Relaxed structures: F-43m GaSb(110) on R-3m TlBiS2(10-14)

4 cells of GaSb(110) on 3 of TlBiS2(10-14), with [1-10] along [20-2-1]; the film is strained by +1.2% and +0.7% in the plane and −0.4% along its normal. The learned potential PET-MAD placed the film on the substrate, for up to three pairs of terminations. DFT then relaxed up to 6 Å on each side of the interface, with the rest of the substrate held and the rest of the film rigid, and the same atoms of each slab alone.

The interface (24 Bi, 44 Ga, 48 S, 44 Sb and 24 Tl atoms), relaxed in r2SCAN+rVV10:
184
Lattice="0 8.7439 0 -12.3015 0 0 0 0 60.48" pbc="T T F"
Tl -10.248 3.996 7.375
Tl -6.148 3.996 7.375
Tl -2.047 3.996 7.375
S -8.204 6.498 7.586
S -4.103 6.498 7.586
S -0.003 6.498 7.586
Bi -10.255 8.302 7.696
Bi -6.155 8.302 7.696
Bi -2.054 8.302 7.696
S -8.205 1.662 7.759
S -4.104 1.662 7.759
S -0.004 1.662 7.759
S -10.247 8.417 10.29
S -6.146 8.417 10.29
S -2.046 8.417 10.29
Bi -12.297 1.71 10.432
Bi -8.196 1.71 10.432
Bi -4.096 1.71 10.432
S -10.245 3.604 10.611
S -6.144 3.604 10.611
S -2.044 3.604 10.611
Tl -12.294 6.008 10.558
Tl -8.194 6.008 10.558
Tl -4.093 6.008 10.558
S -8.201 1.541 13.401
S -4.101 1.541 13.401
S 0 1.541 13.401
Bi -10.251 3.501 13.546
Bi -6.151 3.501 13.546
Bi -2.05 3.501 13.546
Tl -10.251 7.873 13.546
Tl -6.151 7.873 13.546
Tl -2.05 7.873 13.546
S -8.201 5.462 13.692
S -4.101 5.462 13.692
S 0 5.462 13.692
S -10.251 3.464 16.387
S -6.151 3.464 16.387
S -2.05 3.464 16.387
Tl -8.201 1.052 16.532
Tl -4.101 1.052 16.532
Tl 0 1.052 16.532
Bi -8.201 5.424 16.532
Bi -4.101 5.424 16.532
Bi 0 5.424 16.532
S -10.251 7.385 16.677
S -6.151 7.385 16.677
S -2.05 7.385 16.677
S -8.201 5.387 19.372
S -4.101 5.387 19.372
S 0 5.387 19.372
Tl -10.251 2.975 19.517
Tl -6.151 2.975 19.517
Tl -2.05 2.975 19.517
Bi -10.251 7.347 19.517
Bi -6.151 7.347 19.517
Bi -2.05 7.347 19.517
S -8.201 0.564 19.663
S -4.101 0.564 19.663
S 0 0.564 19.663
S -10.251 7.31 22.357
S -6.151 7.31 22.357
S -2.05 7.31 22.357
Bi -8.201 0.526 22.503
Bi -4.101 0.526 22.503
Bi 0 0.526 22.503
Tl -8.201 4.898 22.503
Tl -4.101 4.898 22.503
Tl 0 4.898 22.503
S -10.251 2.487 22.648
S -6.151 2.487 22.648
S -2.05 2.487 22.648
S -12.227 0.46 25.239
S -4.097 0.47 25.23
S -8.181 0.482 25.336
Bi -2.055 2.549 25.323
Bi -6.07 2.373 25.409
Tl -10.17 6.698 25.414
Bi -10.255 2.354 25.507
S -4.047 4.346 25.54
S -0.061 4.374 25.512
Tl -2.047 6.795 25.583
Tl -6.128 6.863 25.73
S -8.085 4.34 25.934
S -10.382 2.223 28.2
Tl -0.116 8.577 28.209
S -10.289 6.279 28.306
Bi -12.037 4.341 28.53
Bi -8.22 4.298 28.545
Tl -3.73 8.515 28.48
S -6.315 2.291 28.818
S -6.467 6.285 28.934
Bi -3.809 4.195 29.109
S -2.007 2.245 29.413
Tl -8.63 8.667 29.368
S -1.96 6.159 29.488
Ga -6.331 2.001 31.211
Sb -11.517 8.614 31.226
Ga -6.38 6.476 31.292
Sb -4.846 8.596 31.348
Ga -0.756 2.041 31.444
Sb -11.528 4.208 31.456
Ga -0.708 6.411 31.486
Sb -5.05 4.24 31.733
Sb -8.243 1.99 33.211
Sb -8.279 6.468 33.248
Ga -9.905 8.619 33.34
Ga -9.699 4.214 33.382
Sb -2.157 2.005 33.652
Sb -2.154 6.468 33.66
Ga -3.695 8.611 33.681
Ga -3.514 4.236 33.822
Ga -6.813 2.034 35.534
Ga -6.818 6.426 35.541
Sb -11.263 4.229 35.582
Sb -11.279 8.605 35.621
Ga -0.487 2.042 35.674
Sb -5.303 4.232 35.714
Ga -0.484 6.421 35.678
Sb -5.303 8.601 35.712
Sb -8.269 2.046 37.781
Sb -2.118 2.046 37.781
Ga -9.792 4.232 37.781
Ga -3.642 4.232 37.781
Sb -8.269 6.418 37.781
Sb -2.118 6.418 37.781
Ga -9.792 8.604 37.781
Ga -3.642 8.604 37.781
Ga -6.717 2.046 39.933
Ga -0.566 2.046 39.933
Sb -11.344 4.231 39.933
Sb -5.193 4.231 39.933
Ga -6.717 6.418 39.933
Ga -0.566 6.418 39.933
Sb -11.344 8.604 39.933
Sb -5.193 8.604 39.933
Sb -8.269 2.046 42.085
Sb -2.118 2.046 42.085
Ga -9.792 4.232 42.085
Ga -3.642 4.232 42.085
Sb -8.269 6.418 42.085
Sb -2.118 6.418 42.085
Ga -9.792 8.604 42.085
Ga -3.642 8.604 42.085
Ga -6.717 2.046 44.237
Ga -0.566 2.046 44.237
Sb -11.344 4.231 44.237
Sb -5.193 4.231 44.237
Ga -6.717 6.418 44.237
Ga -0.566 6.418 44.237
Sb -11.344 8.604 44.237
Sb -5.193 8.604 44.237
Sb -8.269 2.046 46.389
Sb -2.118 2.046 46.389
Ga -9.792 4.232 46.389
Ga -3.642 4.232 46.389
Sb -8.269 6.418 46.389
Sb -2.118 6.418 46.389
Ga -9.792 8.604 46.389
Ga -3.642 8.604 46.389
Ga -6.704 2.053 48.529
Ga -0.553 2.053 48.529
Ga -6.704 6.425 48.529
Ga -0.553 6.425 48.529
Sb -11.321 4.239 48.558
Sb -5.17 4.239 48.558
Sb -11.321 8.611 48.558
Sb -5.17 8.611 48.558
Sb -8.291 2.058 50.662
Sb -2.14 2.058 50.662
Sb -8.291 6.43 50.662
Sb -2.14 6.43 50.662
Ga -9.82 4.246 50.78
Ga -3.67 4.246 50.78
Ga -9.82 8.618 50.78
Ga -3.67 8.618 50.78
Ga -6.268 2.055 52.33
Ga -0.117 2.055 52.33
Ga -6.268 6.427 52.33
Ga -0.117 6.427 52.33
Sb -11.148 4.241 53.095
Sb -4.997 4.241 53.095
Sb -11.148 8.613 53.095
Sb -4.997 8.613 53.095

The strained slab of F-43m GaSb(110) alone (44 Ga and 44 Sb atoms), relaxed in r2SCAN+rVV10:
88
Lattice="0 8.7439 0 -12.3015 0 0 0 0 35.84" pbc="T T F"
Sb -11.108 4.221 6.905
Sb -4.958 4.222 6.906
Sb -11.109 8.593 6.906
Sb -4.958 8.594 6.906
Ga -6.232 2.035 7.67
Ga -0.082 2.036 7.67
Ga -6.232 6.407 7.67
Ga -0.081 6.407 7.67
Ga -9.791 4.222 9.232
Ga -3.641 4.222 9.233
Ga -9.791 8.594 9.233
Ga -3.64 8.594 9.233
Sb -8.257 2.035 9.335
Sb -2.106 2.035 9.335
Sb -8.257 6.408 9.335
Sb -2.106 6.407 9.335
Sb -11.292 4.218 11.445
Sb -5.142 4.218 11.445
Sb -11.293 8.591 11.445
Sb -5.142 8.59 11.445
Ga -6.672 2.033 11.48
Ga -0.521 2.033 11.48
Ga -6.672 6.405 11.48
Ga -0.521 6.405 11.48
Sb -8.234 2.029 13.616
Sb -2.083 2.029 13.616
Ga -9.758 4.216 13.616
Ga -3.607 4.216 13.616
Sb -8.234 6.401 13.616
Sb -2.083 6.401 13.616
Ga -9.758 8.588 13.616
Ga -3.607 8.588 13.616
Ga -6.682 2.03 15.768
Ga -0.531 2.03 15.768
Sb -11.309 4.215 15.768
Sb -5.159 4.215 15.768
Ga -6.682 6.402 15.768
Ga -0.531 6.402 15.768
Sb -11.309 8.587 15.768
Sb -5.159 8.587 15.768
Sb -8.234 2.029 17.92
Sb -2.083 2.029 17.92
Ga -9.758 4.216 17.92
Ga -3.607 4.216 17.92
Sb -8.234 6.401 17.92
Sb -2.083 6.401 17.92
Ga -9.758 8.588 17.92
Ga -3.607 8.588 17.92
Ga -6.682 2.03 20.072
Ga -0.531 2.03 20.072
Sb -11.309 4.215 20.072
Sb -5.159 4.215 20.072
Ga -6.682 6.402 20.072
Ga -0.531 6.402 20.072
Sb -11.309 8.587 20.072
Sb -5.159 8.587 20.072
Sb -8.234 2.029 22.224
Sb -2.083 2.029 22.224
Ga -9.758 4.216 22.224
Ga -3.607 4.216 22.224
Sb -8.234 6.401 22.224
Sb -2.083 6.401 22.224
Ga -9.758 8.588 22.224
Ga -3.607 8.588 22.224
Ga -6.669 2.037 24.364
Ga -0.518 2.037 24.364
Sb -11.286 4.222 24.393
Sb -5.136 4.222 24.393
Ga -6.669 6.409 24.364
Ga -0.518 6.409 24.364
Sb -11.286 8.594 24.393
Sb -5.136 8.594 24.393
Sb -8.257 2.042 26.497
Sb -2.106 2.042 26.497
Sb -8.257 6.414 26.497
Sb -2.106 6.414 26.497
Ga -9.786 4.229 26.615
Ga -3.635 4.229 26.615
Ga -9.786 8.601 26.615
Ga -3.635 8.601 26.615
Ga -6.234 2.038 28.165
Ga -0.083 2.038 28.165
Ga -6.234 6.41 28.165
Ga -0.083 6.41 28.165
Sb -11.113 4.224 28.93
Sb -4.963 4.224 28.93
Sb -11.113 8.596 28.93
Sb -4.963 8.596 28.93
